Relaxed structures: CoAl(110) on MoC(10−10) (tungsten carbide structure)

The metal film is strained to fit the substrate, and the learned potential PET-MAD placed it. DFT then relaxed the substrate's upper half and the film's two nearest planes, with the rest of the film rigid.

The interface (28 Al, 36 C, 28 Co and 36 Mo atoms), relaxed in r2SCAN+rVV10:
128
Lattice="-5.8119 2.8149 0 -2.906 -11.2595 0 0 0 27.0976" pbc="T T F"
C -8.713 -8.444 5.5
C -5.808 -8.444 5.5
C -2.901 -8.444 5.5
C -5.808 -5.629 5.5
C -2.901 -5.629 5.5
C -5.808 -2.814 5.5
C -2.901 -2.814 5.5
C -5.808 0.001 5.5
C -2.901 0.001 5.5
Mo -4.354 -9.851 5.885
Mo -7.26 -7.036 5.885
Mo -4.354 -7.036 5.885
Mo -7.26 -4.221 5.885
Mo -4.354 -4.221 5.885
Mo -1.448 -4.221 5.885
Mo -4.354 -1.406 5.885
Mo -1.448 -1.406 5.885
Mo -4.354 1.409 5.885
Mo -5.812 -8.445 8.004
Mo -2.906 -8.445 8.004
Mo -5.812 -5.63 8.004
Mo -2.906 -5.63 8.004
Mo -5.812 -2.815 8.004
Mo -2.906 -2.815 8.004
Mo -5.812 0 8.004
Mo -2.906 0 8.004
Mo 0 0 8.004
C -4.359 -9.852 8.832
C -7.265 -7.037 8.832
C -4.359 -7.037 8.832
C -7.265 -4.222 8.832
C -4.359 -4.222 8.832
C -1.453 -4.222 8.832
C -4.359 -1.407 8.832
C -1.453 -1.408 8.832
C -4.359 1.407 8.832
Mo -7.262 -8.443 10.524
Mo -4.358 -8.445 10.517
Mo -7.268 -5.632 10.524
Mo -4.357 -5.631 10.521
Mo -1.453 -5.63 10.521
Mo -4.358 -2.817 10.522
Mo -1.452 -2.813 10.521
Mo -4.358 0 10.522
Mo -1.454 0.001 10.523
C -5.818 -4.229 11.34
C -5.811 -1.406 11.345
C -5.807 1.413 11.341
C -2.907 -9.859 11.371
C -5.804 -9.85 11.361
C -5.81 -7.028 11.37
C -2.912 -7.037 11.364
C -2.901 -4.212 11.355
C -2.911 -1.417 11.359
Mo -2.937 -8.466 13.038
Mo -5.777 -8.421 13.031
Mo -5.84 -5.62 13.02
Mo -2.907 -5.634 13.026
Mo -5.804 -2.827 13.01
Mo -2.91 -2.819 13.035
Mo -5.816 0.014 13.013
Mo -2.903 0.008 13.031
Mo -5.792 2.802 13.022
C -4.369 -4.224 13.694
C -1.454 -1.414 13.702
C -7.351 -4.309 13.814
C -1.366 -4.24 13.777
C -4.433 -1.389 13.783
C -4.271 1.509 13.801
C -4.384 -9.942 13.921
C -7.266 -7.038 13.89
C -4.327 -6.94 13.925
Co -5.781 -1.41 15.348
Co -6.786 -8.403 15.366
Co -7.686 -5.679 15.367
Al -4.337 -8.438 15.502
Co -4.492 -3.875 15.509
Co -1.226 -1.707 15.513
Co -3.284 -6.278 15.574
Al -5.515 -6.122 15.649
Al -2.258 -4.019 15.602
Al -6.76 -3.554 15.614
Al -3.473 -1.591 15.592
Al -4.786 0.735 15.613
Co -2.455 0.652 15.585
Al -3.127 -10.736 15.654
Co -3.709 -9.618 17.601
Al -6.001 -9.423 17.567
Al -2.645 -7.451 17.567
Co -4.935 -7.251 17.6
Al -7.227 -7.031 17.556
Co -1.618 -5.218 17.571
Al -3.9 -5.031 17.587
Co -6.176 -4.817 17.579
Co -2.868 -2.805 17.597
Al -5.144 -2.598 17.566
Al -1.834 -0.582 17.595
Co -4.117 -0.4 17.575
Al -6.404 -0.201 17.566
Co -5.373 2.015 17.583
Al -3.076 -10.85 19.607
Al -4.321 -8.437 19.607
Co -6.604 -8.236 19.607
Co -3.283 -6.225 19.607
Al -5.567 -6.024 19.607
Co -7.85 -5.823 19.607
Al -2.245 -4.014 19.607
Co -4.529 -3.813 19.607
Al -6.812 -3.612 19.607
Co -1.208 -1.802 19.607
Al -3.491 -1.601 19.607
Co -5.774 -1.4 19.607
Co -2.453 0.611 19.607
Al -4.736 0.812 19.607
Co -3.698 -9.643 21.6
Al -5.982 -9.442 21.6
Al -2.661 -7.432 21.6
Co -4.944 -7.231 21.6
Al -7.227 -7.03 21.6
Co -1.623 -5.22 21.6
Al -3.906 -5.019 21.6
Co -6.189 -4.818 21.6
Co -2.868 -2.807 21.6
Al -5.151 -2.606 21.6
Al -1.83 -0.596 21.6
Co -4.114 -0.395 21.6
Al -6.397 -0.194 21.6
Co -5.359 2.018 21.6

The substrate's slab alone (36 C and 36 Mo atoms), relaxed in r2SCAN+rVV10:
72
Lattice="-5.8119 2.8149 0 -2.906 -11.2595 0 0 0 27.0976" pbc="T T F"
C -8.713 -8.444 5.5
C -5.808 -8.444 5.5
C -2.901 -8.444 5.5
C -5.808 -5.629 5.5
C -2.901 -5.629 5.5
C -5.808 -2.814 5.5
C -2.901 -2.814 5.5
C -5.808 0.001 5.5
C -2.901 0.001 5.5
Mo -4.354 -9.851 5.885
Mo -7.26 -7.036 5.885
Mo -4.354 -7.036 5.885
Mo -7.26 -4.221 5.885
Mo -4.354 -4.221 5.885
Mo -1.448 -4.221 5.885
Mo -4.354 -1.406 5.885
Mo -1.448 -1.406 5.885
Mo -4.354 1.409 5.885
Mo -5.812 -8.445 8.004
Mo -2.906 -8.445 8.004
Mo -5.812 -5.63 8.004
Mo -2.906 -5.63 8.004
Mo -5.812 -2.815 8.004
Mo -2.906 -2.815 8.004
Mo -5.812 0 8.004
Mo -2.906 0 8.004
Mo 0 0 8.004
C -4.359 -9.852 8.832
C -7.265 -7.037 8.832
C -4.359 -7.037 8.832
C -7.265 -4.222 8.832
C -4.359 -4.222 8.832
C -1.453 -4.222 8.832
C -4.359 -1.407 8.832
C -1.453 -1.408 8.832
C -4.359 1.407 8.832
Mo -7.266 -8.446 10.522
Mo -4.36 -8.446 10.522
Mo -7.266 -5.631 10.522
Mo -4.36 -5.631 10.522
Mo -1.454 -5.631 10.522
Mo -4.36 -2.816 10.522
Mo -1.454 -2.816 10.522
Mo -4.36 -0.001 10.522
Mo -1.454 -0.001 10.522
C -2.907 -9.854 11.345
C -5.813 -7.039 11.345
C -2.907 -7.039 11.345
C -5.813 -4.224 11.345
C -2.907 -4.224 11.345
C -5.813 -1.409 11.345
C -2.907 -1.409 11.345
C -5.813 1.406 11.345
C -2.907 1.406 11.345
Mo -5.813 -8.447 13.057
Mo -2.907 -8.447 13.057
Mo -5.813 -5.632 13.057
Mo -2.907 -5.632 13.057
Mo -5.813 -2.817 13.057
Mo -2.907 -2.817 13.057
Mo -5.813 -0.002 13.057
Mo -2.907 -0.002 13.057
Mo -0.001 -0.002 13.057
C -4.36 -9.854 13.647
C -7.266 -7.04 13.647
C -4.36 -7.04 13.647
C -7.266 -4.225 13.647
C -4.36 -4.225 13.647
C -1.454 -4.225 13.647
C -4.36 -1.41 13.647
C -1.454 -1.41 13.647
C -4.36 1.405 13.647

The strained film alone (28 Al and 28 Co atoms), relaxed in r2SCAN+rVV10:
56
Lattice="-5.8119 2.8149 0 -2.906 -11.2595 0 0 0 27.0976" pbc="T T F"
Al -2.969 -10.405 15.715
Al -4.215 -7.992 15.715
Al -5.46 -5.579 15.715
Al -2.139 -3.569 15.715
Al -6.705 -3.166 15.715
Al -3.384 -1.156 15.715
Al -4.63 1.257 15.715
Co -6.498 -7.791 15.961
Co -3.177 -5.78 15.961
Co -7.743 -5.378 15.961
Co -4.422 -3.368 15.961
Co -1.101 -1.357 15.961
Co -5.668 -0.955 15.961
Co -2.346 1.056 15.961
Co -3.593 -9.199 17.9
Al -5.876 -8.998 17.887
Al -2.555 -6.987 17.887
Co -4.838 -6.786 17.9
Al -7.122 -6.585 17.887
Co -1.517 -4.775 17.9
Al -3.8 -4.574 17.887
Co -6.084 -4.373 17.9
Co -2.763 -2.363 17.9
Al -5.046 -2.162 17.887
Al -1.725 -0.151 17.887
Co -4.008 0.05 17.9
Al -6.291 0.251 17.887
Co -5.253 2.463 17.9
Al -2.971 -10.406 19.91
Al -4.216 -7.993 19.91
Co -6.5 -7.792 19.91
Co -3.178 -5.781 19.91
Al -5.462 -5.58 19.91
Co -7.745 -5.379 19.91
Al -2.141 -3.57 19.91
Co -4.424 -3.368 19.91
Al -6.707 -3.167 19.91
Co -1.103 -1.358 19.91
Al -3.386 -1.157 19.91
Co -5.669 -0.956 19.91
Co -2.348 1.055 19.91
Al -4.631 1.256 19.91
Co -3.594 -9.199 21.903
Al -5.877 -8.998 21.903
Al -2.556 -6.988 21.903
Co -4.839 -6.787 21.903
Al -7.122 -6.585 21.903
Co -1.518 -4.776 21.903
Al -3.801 -4.575 21.903
Co -6.084 -4.374 21.903
Co -2.763 -2.363 21.903
Al -5.047 -2.162 21.903
Al -1.725 -0.151 21.903
Co -4.009 0.05 21.903
Al -6.292 0.251 21.903
Co -5.254 2.462 21.903
